Relaxed structures: P-4m2 InGaP2(001) [zincblende (100)] on P21/c La2Si2O7(001)

6 cells of InGaP2(001) on 2 of La2Si2O7(001), with [1-10] along [100]; the film is strained by +3.5% and −3.7% in the plane and +0.4% along its normal. The learned potential PET-MAD placed the film on the substrate, for up to three pairs of terminations. DFT then relaxed up to 6 Å on each side of the interface, with the rest of the substrate held and the rest of the film rigid, and the same atoms of each slab alone.

The interface (24 Ga, 24 In, 24 La, 84 O, 48 P and 24 Si atoms), relaxed in r2SCAN+rVV10:
228
Lattice="5.4243 0 0 0 17.4915 0 0 0 56" pbc="T T F"
O 3.498 3.251 6.882
O 3.498 11.997 6.882
La 1.684 2.153 7.419
La 1.684 10.898 7.419
O 0.544 3.92 7.505
O 0.544 12.666 7.505
Si 4.408 4.219 7.824
Si 4.408 12.964 7.824
O 4.05 5.777 7.86
O 4.05 14.523 7.86
O 1.246 6.981 9.03
O 1.246 15.727 9.03
O 0.098 1.232 9.093
La 4.316 7.543 9.116
O 0.098 9.978 9.093
La 4.316 16.289 9.116
O 2.94 1.236 9.327
O 2.94 9.982 9.327
O 4.152 3.617 9.369
O 4.152 12.363 9.369
Si 4.285 2.062 9.794
Si 4.285 10.808 9.794
Si 1.471 6.635 10.573
Si 1.471 15.381 10.573
O 1.414 5.079 11.044
O 1.414 13.825 11.044
O 2.853 7.35 11.076
O 2.853 16.096 11.076
La 1.464 0.928 11.342
O 0.222 7.448 11.298
La 1.464 9.674 11.342
O 0.222 16.194 11.298
O 4.529 1.913 11.379
O 4.529 10.659 11.379
O 1.965 2.873 12.471
Si 1.575 4.435 12.534
O 1.965 11.619 12.471
Si 1.575 13.181 12.534
La 4.201 7.076 13.222
La 4.201 15.822 13.222
O 2.808 5.109 13.349
O 2.808 13.854 13.349
O 0.219 4.668 13.415
O 0.219 13.414 13.415
O 2.728 0.295 13.512
O 2.728 9.041 13.512
O 0.138 0.736 13.578
O 0.138 9.482 13.578
La 4.169 2.703 13.705
La 4.169 11.449 13.705
Si 1.371 0.062 14.392
Si 1.371 8.808 14.392
O 0.981 7.246 14.456
O 0.981 15.992 14.456
O 3.78 6.428 15.52
O 3.78 15.173 15.52
La 1.494 5.317 15.576
La 1.494 14.063 15.576
O 2.77 3.097 15.711
O 2.77 11.843 15.711
O 1.542 0.685 15.886
O 1.542 9.431 15.886
O 0.181 3.019 15.968
O 0.181 11.764 15.968
Si 1.545 2.225 16.392
Si 1.545 10.971 16.392
Si 4.066 6.52 17.103
Si 4.066 15.266 17.103
O 0.006 5.727 17.527
O 0.006 14.473 17.527
O 4.07 8.061 17.61
O 4.07 16.806 17.61
O 2.841 5.648 17.784
O 2.841 14.394 17.784
La 4.117 3.428 17.919
La 4.117 12.174 17.919
O 1.832 2.318 17.975
O 1.832 11.064 17.975
O 4.63 1.5 19.039
O 4.63 10.246 19.039
Si 4.24 8.684 19.103
Si 4.24 17.43 19.103
La 1.442 6.043 19.79
La 1.442 14.788 19.79
O 0.049 8.01 19.917
O 0.049 16.756 19.917
O 2.884 8.451 19.983
O 2.884 17.197 19.983
O 2.803 3.637 20.146
O 5.393 4.078 20.08
O 2.803 12.383 20.146
O 5.393 12.824 20.08
La 1.41 1.67 20.274
La 1.41 10.415 20.274
Si 4.035 4.324 20.95
O 3.655 5.888 20.965
Si 4.046 12.995 21.014
O 3.722 14.572 21.166
O 1.312 15.951 22.029
O 0.998 6.521 22.12
La 4.188 7.769 22.139
La 4.09 16.639 22.111
O 5.352 1.386 22.222
O 5.421 9.957 22.243
O 2.761 10.026 22.398
O 2.729 1.481 22.491
O 4.166 3.762 22.477
O 4.188 12.281 22.479
Si 4.12 2.212 22.953
Si 4.136 10.725 22.965
Si 1.375 15.693 23.609
Si 1.328 6.462 23.691
O 1.146 14.117 23.872
O 2.672 7.33 24.062
O 1.497 4.93 24.269
O 2.707 16.384 24.258
O 0.134 16.555 24.276
La 1.23 1.29 24.408
O 0.132 7.358 24.391
La 1.342 9.746 24.409
O 4.386 1.945 24.508
O 4.272 10.237 24.487
O 1.401 11.779 25.101
Si 1.659 13.336 25.221
O 3.197 13.704 25.487
Si 1.01 4.578 25.817
O 4.865 4.846 25.879
O 1.322 2.992 26.125
La 3.939 6.774 26.085
La 4.249 15.48 26.07
O 0.752 14.069 26.414
O 1.862 5.719 26.686
Ga 1.381 2.117 27.908
Ga 1.283 13.37 28.124
Ga 1.398 6.882 28.237
P 0.056 0.265 28.291
P 2.724 8.722 28.364
P 5.305 11.669 28.557
P 3.023 3.365 28.741
P 2.907 14.807 28.77
P 5.077 5.724 28.921
In 1.39 10.327 30.067
In 1.358 16.316 30.109
In 4.095 1.595 30.157
In 4.045 7.51 30.32
In 4.177 13.201 30.3
In 1.4 4.455 30.354
P 2.749 0.16 31.748
P 5.421 3.005 31.813
P 2.713 6.001 31.836
P 0.068 8.946 31.765
P 2.719 11.755 31.751
P 0.074 14.791 31.752
Ga 1.387 1.614 33.087
Ga 4.099 4.529 33.087
Ga 1.387 7.444 33.087
Ga 4.099 10.36 33.087
Ga 1.387 13.275 33.087
Ga 4.099 16.19 33.087
P 0.031 0.156 34.399
P 2.743 3.072 34.399
P 0.031 5.987 34.399
P 2.743 8.902 34.399
P 0.031 11.817 34.399
P 2.743 14.733 34.399
In 4.099 1.614 35.952
In 1.387 4.529 35.952
In 4.099 7.444 35.952
In 1.387 10.36 35.952
In 4.099 13.275 35.952
In 1.387 16.19 35.952
P 2.743 0.156 37.506
P 0.031 3.072 37.506
P 2.743 5.987 37.506
P 0.031 8.902 37.506
P 2.743 11.817 37.506
P 0.031 14.733 37.506
Ga 1.387 1.614 38.817
Ga 4.099 4.529 38.817
Ga 1.387 7.444 38.817
Ga 4.099 10.36 38.817
Ga 1.387 13.275 38.817
Ga 4.099 16.19 38.817
P 0.031 0.156 40.129
P 2.743 3.072 40.129
P 0.031 5.987 40.129
P 2.743 8.902 40.129
P 0.031 11.817 40.129
P 2.743 14.733 40.129
In 4.099 1.614 41.682
In 1.387 4.529 41.682
In 4.099 7.444 41.682
In 1.387 10.36 41.682
In 4.099 13.275 41.682
In 1.387 16.19 41.682
P 2.743 0.156 43.236
P 0.031 3.072 43.236
P 2.743 5.987 43.236
P 0.031 8.902 43.236
P 2.743 11.817 43.236
P 0.031 14.733 43.236
Ga 1.387 1.614 44.547
Ga 4.099 4.529 44.547
Ga 1.387 7.444 44.547
Ga 4.099 10.36 44.547
Ga 1.387 13.275 44.547
Ga 4.099 16.19 44.547
P 0.018 0.173 45.847
P 2.749 3.064 45.848
P 0.018 6.004 45.847
P 2.749 8.894 45.848
P 0.018 11.834 45.847
P 2.749 14.725 45.848
In 4.098 1.619 47.441
In 1.383 4.532 47.384
In 4.098 7.449 47.441
In 1.383 10.362 47.384
In 4.098 13.28 47.441
In 1.383 16.193 47.384
P 2.587 0.28 49.055
P 0.187 2.954 49.056
Ga 4.094 4.529 49.15
P 2.587 6.111 49.055
P 0.187 8.785 49.056
Ga 4.094 10.36 49.15
P 2.587 11.941 49.055
P 0.187 14.615 49.056
Ga 4.094 16.19 49.15

The strained slab of P-4m2 InGaP2(001) [zincblende (100)] alone (24 Ga, 24 In and 48 P atoms), relaxed in r2SCAN+rVV10:
96
Lattice="5.4243 0 0 0 17.4915 0 0 0 34.56" pbc="T T F"
Ga 1.392 1.62 6.949
Ga 1.391 7.451 6.948
Ga 1.391 13.28 6.949
P 5.299 0.045 7.045
P 2.901 3.201 7.047
P 5.298 5.876 7.043
P 2.902 9.03 7.045
P 5.298 11.705 7.044
P 2.901 14.86 7.046
In 4.098 1.621 8.715
In 1.383 4.538 8.657
In 4.098 7.451 8.715
In 1.385 10.367 8.657
In 4.098 13.28 8.715
In 1.384 16.198 8.658
P 2.736 0.147 10.249
P 0.042 3.085 10.248
P 2.736 5.977 10.249
P 0.041 8.915 10.249
P 2.736 11.807 10.249
P 0.041 14.745 10.249
Ga 1.389 1.617 11.55
Ga 4.102 4.532 11.55
Ga 1.389 7.447 11.55
Ga 4.102 10.362 11.55
Ga 1.389 13.278 11.55
Ga 4.102 16.193 11.55
P 0.033 0.159 12.861
P 2.746 3.074 12.861
P 0.033 5.989 12.861
P 2.746 8.905 12.861
P 0.033 11.82 12.861
P 2.746 14.735 12.861
In 4.102 1.617 14.415
In 1.389 4.532 14.415
In 4.102 7.447 14.415
In 1.389 10.362 14.415
In 4.102 13.278 14.415
In 1.389 16.193 14.415
P 2.746 0.159 15.969
P 0.033 3.074 15.969
P 2.746 5.989 15.969
P 0.033 8.905 15.969
P 2.746 11.82 15.969
P 0.033 14.735 15.969
Ga 1.389 1.617 17.28
Ga 4.102 4.532 17.28
Ga 1.389 7.447 17.28
Ga 4.102 10.362 17.28
Ga 1.389 13.278 17.28
Ga 4.102 16.193 17.28
P 0.033 0.159 18.591
P 2.746 3.074 18.591
P 0.033 5.989 18.591
P 2.746 8.905 18.591
P 0.033 11.82 18.591
P 2.746 14.735 18.591
In 4.102 1.617 20.145
In 1.389 4.532 20.145
In 4.102 7.447 20.145
In 1.389 10.362 20.145
In 4.102 13.278 20.145
In 1.389 16.193 20.145
P 2.746 0.159 21.699
P 0.033 3.074 21.699
P 2.746 5.989 21.699
P 0.033 8.905 21.699
P 2.746 11.82 21.699
P 0.033 14.735 21.699
Ga 1.389 1.617 23.01
Ga 4.102 4.532 23.01
Ga 1.389 7.447 23.01
Ga 4.102 10.362 23.01
Ga 1.389 13.278 23.01
Ga 4.102 16.193 23.01
P 0.021 0.176 24.31
P 2.752 3.066 24.311
P 0.021 6.006 24.31
P 2.752 8.897 24.311
P 0.021 11.837 24.31
P 2.752 14.727 24.311
In 1.386 4.534 25.847
In 1.386 10.365 25.847
In 1.386 16.195 25.847
In 4.101 1.621 25.904
In 4.101 7.452 25.904
In 4.101 13.282 25.904
P 2.589 0.283 27.517
P 0.189 2.957 27.519
P 2.589 6.114 27.517
P 0.189 8.787 27.519
P 2.589 11.944 27.517
P 0.189 14.618 27.519
Ga 4.097 4.532 27.612
Ga 4.097 10.362 27.612
Ga 4.097 16.193 27.612

The interface (24 Ga, 24 In, 24 La, 84 O, 48 P and 24 Si atoms), relaxed in r2SCAN+rVV10:
228
Lattice="5.4243 0 0 0 17.4915 0 0 0 57.6" pbc="T T F"
O 5.419 4.089 7.276
O 5.419 12.835 7.276
O 2.74 3.845 7.445
O 2.74 12.591 7.445
La 1.495 5.597 7.526
La 1.495 14.343 7.526
Si 4.106 4.247 8.174
Si 4.106 12.992 8.174
O 3.914 5.895 8.411
O 3.914 14.64 8.411
O 4.29 3.49 9.607
O 1.218 6.728 9.573
O 4.29 12.236 9.607
O 1.218 15.474 9.573
La 4.183 7.782 9.808
La 4.183 16.528 9.808
O 0.071 1.001 9.862
O 0.071 9.747 9.862
O 3.008 1.152 10.196
O 3.008 9.898 10.196
Si 4.346 2.062 10.38
Si 4.346 10.808 10.38
Si 1.401 6.577 11.179
Si 1.401 15.323 11.179
O 1.389 5.036 11.651
O 2.753 7.328 11.669
O 1.389 13.782 11.651
O 2.753 16.073 11.669
O 0.139 7.409 11.814
O 0.139 16.154 11.814
La 1.412 0.993 11.922
La 1.412 9.739 11.922
O 4.686 2.287 11.956
O 4.686 11.032 11.956
O 1.965 2.873 13.093
O 1.965 11.619 13.093
Si 1.575 4.435 13.157
Si 1.575 13.181 13.157
La 4.201 7.076 13.844
La 4.201 15.822 13.844
O 0.219 4.668 14.037
O 2.808 5.109 13.971
O 0.219 13.414 14.037
O 2.808 13.854 13.971
O 2.728 0.295 14.134
O 2.728 9.041 14.134
O 0.138 0.736 14.2
O 0.138 9.482 14.2
La 4.169 2.703 14.327
La 4.169 11.449 14.327
Si 1.371 0.062 15.014
Si 1.371 8.808 15.014
O 0.981 7.246 15.078
O 0.981 15.992 15.078
O 3.78 6.428 16.142
O 3.78 15.173 16.142
La 1.494 5.317 16.198
La 1.494 14.063 16.198
O 2.77 3.097 16.334
O 2.77 11.843 16.334
O 1.542 0.685 16.508
O 1.542 9.431 16.508
O 0.181 3.019 16.59
O 0.181 11.764 16.59
Si 1.545 2.225 17.014
Si 1.545 10.971 17.014
Si 4.066 6.52 17.725
Si 4.066 15.266 17.725
O 0.006 5.727 18.149
O 0.006 14.473 18.149
O 4.07 8.061 18.232
O 4.07 16.806 18.232
O 2.841 5.648 18.406
O 2.841 14.394 18.406
La 4.117 3.428 18.541
La 4.117 12.174 18.541
O 1.832 2.318 18.597
O 1.832 11.064 18.597
O 4.63 1.5 19.661
Si 4.24 8.684 19.725
O 4.63 10.246 19.661
Si 4.24 17.43 19.725
La 1.442 6.043 20.412
La 1.442 14.788 20.412
O 0.049 8.01 20.539
O 0.049 16.756 20.539
O 2.884 8.451 20.605
O 2.884 17.197 20.605
O 5.393 4.078 20.702
O 5.393 12.824 20.702
O 2.803 3.637 20.768
O 2.803 12.383 20.768
La 1.41 1.67 20.896
La 1.41 10.415 20.896
Si 4.037 4.321 21.579
O 3.651 5.878 21.613
Si 4.036 13.068 21.581
O 3.603 14.616 21.63
O 0.989 6.512 22.705
La 4.261 7.769 22.771
O 0.836 15.196 22.79
La 4.121 16.525 22.803
O 0.059 10.086 22.95
O 5.417 1.363 22.992
O 2.795 1.424 23.093
O 4.189 3.727 23.1
O 2.851 10.173 23.053
O 4.223 12.461 23.096
Si 4.139 2.193 23.607
Si 4.205 10.911 23.556
Si 1.383 6.703 24.261
Si 1.141 15.462 24.358
O 2.682 7.656 24.482
O 2.508 16.318 24.559
O 0.022 16.56 24.846
O 1.659 5.243 24.923
O 0.206 7.668 24.859
La 1.472 9.679 24.95
La 1.365 0.977 24.966
O 4.227 2.046 25.229
O 4.334 10.707 25.168
O 1.008 14.077 25.217
O 1.536 2.993 26.345
Si 1.212 4.609 26.34
O 1.585 11.667 26.276
Si 1.694 13.308 26.459
O 5.114 4.952 26.636
O 3.217 13.71 26.659
La 4.395 11.95 27.13
La 3.859 3.31 27.243
O 2.238 5.145 27.522
O 0.724 13.455 27.801
Ga 1.611 5.994 29.083
Ga 1.37 12.483 29.345
P 2.935 7.752 29.639
Ga 1.491 0.312 29.702
P 0.085 10.648 29.745
P 5.398 16.243 29.727
P 5.374 4.618 29.847
P 2.979 1.909 29.894
P 3.167 13.671 29.926
In 1.507 9.084 31.271
In 1.452 3.381 31.449
In 4.163 6.279 31.362
In 1.511 14.934 31.411
In 4.284 0.318 31.474
In 4.187 12.003 31.509
P 0.145 7.69 32.934
P 0.163 1.842 32.985
P 2.876 4.779 32.977
P 2.8 10.521 32.965
P 0.153 13.502 32.997
P 2.843 16.406 32.979
Ga 1.499 0.379 34.282
Ga 4.211 3.294 34.282
Ga 1.499 6.209 34.282
Ga 4.211 9.124 34.282
Ga 1.499 12.04 34.282
Ga 4.211 14.955 34.282
P 2.855 1.836 35.593
P 0.142 4.752 35.593
P 2.855 7.667 35.593
P 0.142 10.582 35.593
P 2.855 13.497 35.593
P 0.142 16.413 35.593
In 4.211 0.379 37.147
In 1.499 3.294 37.147
In 4.211 6.209 37.147
In 1.499 9.124 37.147
In 4.211 12.04 37.147
In 1.499 14.955 37.147
P 0.142 1.836 38.7
P 2.855 4.752 38.7
P 0.142 7.667 38.7
P 2.855 10.582 38.7
P 0.142 13.497 38.7
P 2.855 16.413 38.7
Ga 1.499 0.379 40.012
Ga 4.211 3.294 40.012
Ga 1.499 6.209 40.012
Ga 4.211 9.124 40.012
Ga 1.499 12.04 40.012
Ga 4.211 14.955 40.012
P 2.855 1.836 41.323
P 0.142 4.752 41.323
P 2.855 7.667 41.323
P 0.142 10.582 41.323
P 2.855 13.497 41.323
P 0.142 16.413 41.323
In 4.211 0.379 42.877
In 1.499 3.294 42.877
In 4.211 6.209 42.877
In 1.499 9.124 42.877
In 4.211 12.04 42.877
In 1.499 14.955 42.877
P 0.142 1.836 44.43
P 2.855 4.752 44.43
P 0.142 7.667 44.43
P 2.855 10.582 44.43
P 0.142 13.497 44.43
P 2.855 16.413 44.43
Ga 1.499 0.379 45.742
Ga 4.211 3.294 45.742
Ga 1.499 6.209 45.742
Ga 4.211 9.124 45.742
Ga 1.499 12.04 45.742
Ga 4.211 14.955 45.742
P 2.861 1.828 47.042
P 0.13 4.768 47.041
P 2.861 7.659 47.042
P 0.13 10.599 47.041
P 2.861 13.489 47.042
P 0.13 16.429 47.041
In 4.21 0.383 48.635
In 1.495 3.297 48.578
In 4.21 6.214 48.635
In 1.495 9.127 48.578
In 4.21 12.044 48.635
In 1.495 14.958 48.578
P 2.698 4.876 50.249
P 2.698 10.706 50.249
P 2.698 16.537 50.249
P 0.299 1.719 50.251
Ga 4.206 3.294 50.344
P 0.299 7.549 50.251
Ga 4.206 9.124 50.344
P 0.299 13.38 50.251
Ga 4.206 14.955 50.344

The interface (24 Ga, 24 In, 24 La, 84 O, 48 P and 24 Si atoms), relaxed in r2SCAN+rVV10:
228
Lattice="5.4243 0 0 0 17.4915 0 0 0 56" pbc="T T F"
O 3.498 3.251 6.855
O 3.498 11.997 6.855
La 1.684 2.153 7.393
La 1.684 10.898 7.393
O 0.544 3.92 7.479
O 0.544 12.666 7.479
Si 4.408 4.219 7.798
O 4.05 5.777 7.833
Si 4.408 12.964 7.798
O 4.05 14.523 7.833
O 1.246 6.981 9.004
O 1.246 15.727 9.004
O 0.098 1.232 9.067
La 4.316 7.543 9.09
O 0.098 9.978 9.067
La 4.316 16.289 9.09
O 2.94 1.236 9.3
O 4.152 3.617 9.342
O 2.94 9.982 9.3
O 4.152 12.363 9.342
Si 4.285 2.062 9.767
Si 4.285 10.808 9.767
Si 1.471 6.635 10.546
Si 1.471 15.381 10.546
O 1.414 5.079 11.017
O 2.853 7.35 11.05
O 1.414 13.825 11.017
O 2.853 16.096 11.05
La 1.464 0.928 11.315
O 0.222 7.448 11.272
La 1.464 9.674 11.315
O 0.222 16.194 11.272
O 4.529 1.913 11.353
O 4.529 10.659 11.353
O 1.965 2.873 12.444
O 1.965 11.619 12.444
Si 1.575 4.435 12.508
Si 1.575 13.181 12.508
La 4.201 7.076 13.195
La 4.201 15.822 13.195
O 2.808 5.109 13.322
O 2.808 13.854 13.322
O 0.219 4.668 13.389
O 0.219 13.414 13.389
O 2.728 0.295 13.485
O 2.728 9.041 13.485
O 0.138 0.736 13.552
O 0.138 9.482 13.552
La 4.169 2.703 13.679
La 4.169 11.449 13.679
Si 1.371 0.062 14.366
O 0.981 7.246 14.429
Si 1.371 8.808 14.366
O 0.981 15.992 14.429
La 1.494 5.317 15.55
O 3.78 6.428 15.494
La 1.494 14.063 15.55
O 3.78 15.173 15.494
O 2.77 3.097 15.685
O 2.77 11.843 15.685
O 1.542 0.685 15.859
O 0.181 3.019 15.941
O 1.542 9.431 15.859
O 0.181 11.764 15.941
Si 1.545 2.225 16.366
Si 1.545 10.971 16.366
Si 4.066 6.52 17.077
Si 4.066 15.266 17.077
O 0.006 5.727 17.501
O 0.006 14.473 17.501
O 4.07 8.061 17.583
O 4.07 16.806 17.583
O 2.841 5.648 17.757
O 2.841 14.394 17.757
O 1.832 2.318 17.948
La 4.117 3.428 17.893
O 1.832 11.064 17.948
La 4.117 12.174 17.893
O 4.63 1.5 19.013
O 4.63 10.246 19.013
Si 4.24 8.684 19.077
Si 4.24 17.43 19.077
La 1.442 6.043 19.764
La 1.442 14.788 19.764
O 0.049 8.01 19.891
O 0.049 16.756 19.891
O 2.884 8.451 19.957
O 2.884 17.197 19.957
O 2.803 3.637 20.12
O 5.393 4.078 20.054
O 2.803 12.383 20.12
O 5.393 12.824 20.054
La 1.41 1.67 20.247
La 1.41 10.415 20.247
Si 4.037 4.313 20.93
O 3.67 5.88 20.955
Si 4.044 13.005 20.978
O 3.707 14.58 21.118
O 1.23 15.913 22.022
O 1.06 6.601 22.091
La 4.159 7.768 22.125
La 4.12 16.621 22.092
O 5.37 1.368 22.194
O 5.413 9.963 22.196
O 2.743 1.469 22.435
O 2.77 10.036 22.416
O 4.207 12.306 22.448
O 4.166 3.738 22.454
Si 4.133 2.186 22.928
Si 4.153 10.752 22.937
Si 1.385 15.637 23.596
Si 1.311 6.492 23.676
O 1.55 14.047 23.813
O 2.68 7.264 24.15
O 1.187 4.947 24.219
O 2.67 16.464 24.196
La 1.27 1.227 24.338
O 0.116 7.444 24.309
O 0.101 16.371 24.322
La 1.314 9.776 24.388
O 4.382 1.869 24.475
O 4.37 10.331 24.467
O 1.584 11.774 25.189
Si 1.203 13.316 25.239
O 5.1 13.63 25.63
Si 1.663 4.521 25.756
O 3.238 4.794 25.838
O 1.434 2.913 25.987
La 4.189 6.675 26.105
La 4.018 15.457 26.106
O 2.131 14.13 26.352
O 0.806 5.592 26.681
In 1.564 1.926 28.003
In 1.478 13.202 28.213
In 1.329 6.957 28.436
P 2.959 17.457 28.607
P 5.259 8.858 28.66
P 3.045 11.464 28.812
P 5.219 3.259 28.945
P 5.22 14.802 28.932
P 3.195 5.599 29.021
Ga 1.443 10.248 30.1
Ga 1.416 16.141 30.118
Ga 4.21 1.5 30.172
Ga 1.455 4.352 30.305
Ga 4.149 7.354 30.288
Ga 4.084 13.121 30.268
P 0.092 0.05 31.513
P 2.757 8.809 31.526
P 0.101 11.679 31.514
P 2.739 14.662 31.514
P 2.822 2.899 31.556
P 0.126 5.888 31.572
In 1.438 1.503 33.086
In 4.15 4.419 33.086
In 1.438 7.334 33.086
In 4.15 10.249 33.086
In 1.438 13.164 33.086
In 4.15 16.08 33.086
P 2.794 0.046 34.64
P 0.082 2.961 34.64
P 2.794 5.876 34.64
P 0.082 8.791 34.64
P 2.794 11.707 34.64
P 0.082 14.622 34.64
Ga 4.15 1.503 35.951
Ga 1.438 4.419 35.951
Ga 4.15 7.334 35.951
Ga 1.438 10.249 35.951
Ga 4.15 13.164 35.951
Ga 1.438 16.08 35.951
P 0.082 0.046 37.263
P 2.794 2.961 37.263
P 0.082 5.876 37.263
P 2.794 8.791 37.263
P 0.082 11.707 37.263
P 2.794 14.622 37.263
In 1.438 1.503 38.816
In 4.15 4.419 38.816
In 1.438 7.334 38.816
In 4.15 10.249 38.816
In 1.438 13.164 38.816
In 4.15 16.08 38.816
P 2.794 0.046 40.37
P 0.082 2.961 40.37
P 2.794 5.876 40.37
P 0.082 8.791 40.37
P 2.794 11.707 40.37
P 0.082 14.622 40.37
Ga 4.15 1.503 41.681
Ga 1.438 4.419 41.681
Ga 4.15 7.334 41.681
Ga 1.438 10.249 41.681
Ga 4.15 13.164 41.681
Ga 1.438 16.08 41.681
P 0.082 0.046 42.993
P 2.794 2.961 42.993
P 0.082 5.876 42.993
P 2.794 8.791 42.993
P 0.082 11.707 42.993
P 2.794 14.622 42.993
In 1.438 1.503 44.546
In 4.15 4.419 44.546
In 1.438 7.334 44.546
In 4.15 10.249 44.546
In 1.438 13.164 44.546
In 4.15 16.08 44.546
P 2.814 0.046 46.095
P 0.066 2.963 46.094
P 2.814 5.877 46.095
P 0.066 8.794 46.094
P 2.814 11.707 46.095
P 0.066 14.624 46.094
Ga 1.437 4.42 47.406
Ga 1.437 10.251 47.406
Ga 1.437 16.082 47.406
Ga 4.152 1.508 47.454
Ga 4.152 7.339 47.454
Ga 4.152 13.169 47.454
P 0.356 0.286 48.823
P 2.517 2.719 48.821
P 0.356 6.117 48.823
P 2.517 8.55 48.821
P 0.356 11.947 48.823
P 2.517 14.38 48.821
In 4.14 4.425 49.167
In 4.14 10.256 49.167
In 4.14 16.086 49.167

The strained slab of P-4m2 InGaP2(001) [zincblende (100)] alone (24 Ga, 24 In and 48 P atoms), relaxed in r2SCAN+rVV10:
96
Lattice="5.4243 0 0 0 17.4915 0 0 0 34.56" pbc="T T F"
In 1.438 1.514 6.893
In 1.44 7.343 6.89
In 1.439 13.174 6.892
P 5.231 3.206 7.275
P 3.072 5.653 7.271
P 5.233 9.035 7.272
P 3.072 11.483 7.274
P 5.233 14.866 7.273
P 3.069 17.314 7.273
Ga 1.441 4.429 8.64
Ga 1.441 10.258 8.641
Ga 1.44 16.089 8.642
Ga 4.151 1.513 8.691
Ga 4.153 7.344 8.69
Ga 4.153 13.174 8.691
P 0.098 0.055 9.998
P 2.781 2.973 9.999
P 0.099 5.885 9.998
P 2.782 8.802 9.998
P 0.1 11.715 9.998
P 2.781 14.633 9.999
In 1.44 1.514 11.552
In 4.152 4.429 11.552
In 1.44 7.344 11.552
In 4.152 10.259 11.552
In 1.44 13.175 11.552
In 4.152 16.09 11.552
P 2.796 0.056 13.106
P 0.084 2.971 13.106
P 2.796 5.886 13.106
P 0.084 8.802 13.106
P 2.796 11.717 13.106
P 0.084 14.632 13.106
Ga 4.152 1.514 14.417
Ga 1.44 4.429 14.417
Ga 4.152 7.344 14.417
Ga 1.44 10.259 14.417
Ga 4.152 13.175 14.417
Ga 1.44 16.09 14.417
P 0.084 0.056 15.728
P 2.796 2.971 15.728
P 0.084 5.886 15.728
P 2.796 8.802 15.728
P 0.084 11.717 15.728
P 2.796 14.632 15.728
In 1.44 1.514 17.282
In 4.152 4.429 17.282
In 1.44 7.344 17.282
In 4.152 10.259 17.282
In 1.44 13.175 17.282
In 4.152 16.09 17.282
P 2.796 0.056 18.836
P 0.084 2.971 18.836
P 2.796 5.886 18.836
P 0.084 8.802 18.836
P 2.796 11.717 18.836
P 0.084 14.632 18.836
Ga 4.152 1.514 20.147
Ga 1.44 4.429 20.147
Ga 4.152 7.344 20.147
Ga 1.44 10.259 20.147
Ga 4.152 13.175 20.147
Ga 1.44 16.09 20.147
P 0.084 0.056 21.459
P 2.796 2.971 21.459
P 0.084 5.886 21.459
P 2.796 8.802 21.459
P 0.084 11.717 21.459
P 2.796 14.632 21.459
In 1.44 1.514 23.012
In 4.152 4.429 23.012
In 1.44 7.344 23.012
In 4.152 10.259 23.012
In 1.44 13.175 23.012
In 4.152 16.09 23.012
P 2.816 0.056 24.561
P 0.068 2.974 24.56
P 2.816 5.887 24.561
P 0.068 8.804 24.56
P 2.816 11.717 24.561
P 0.068 14.635 24.56
Ga 4.154 1.518 25.92
Ga 1.44 4.431 25.872
Ga 4.154 7.349 25.92
Ga 1.44 10.261 25.872
Ga 4.154 13.179 25.92
Ga 1.44 16.092 25.872
P 0.359 0.297 27.289
P 2.52 2.729 27.287
P 0.359 6.127 27.289
P 2.52 8.56 27.287
P 0.359 11.958 27.289
P 2.52 14.39 27.287
In 4.142 4.436 27.633
In 4.142 10.266 27.633
In 4.142 16.097 27.633
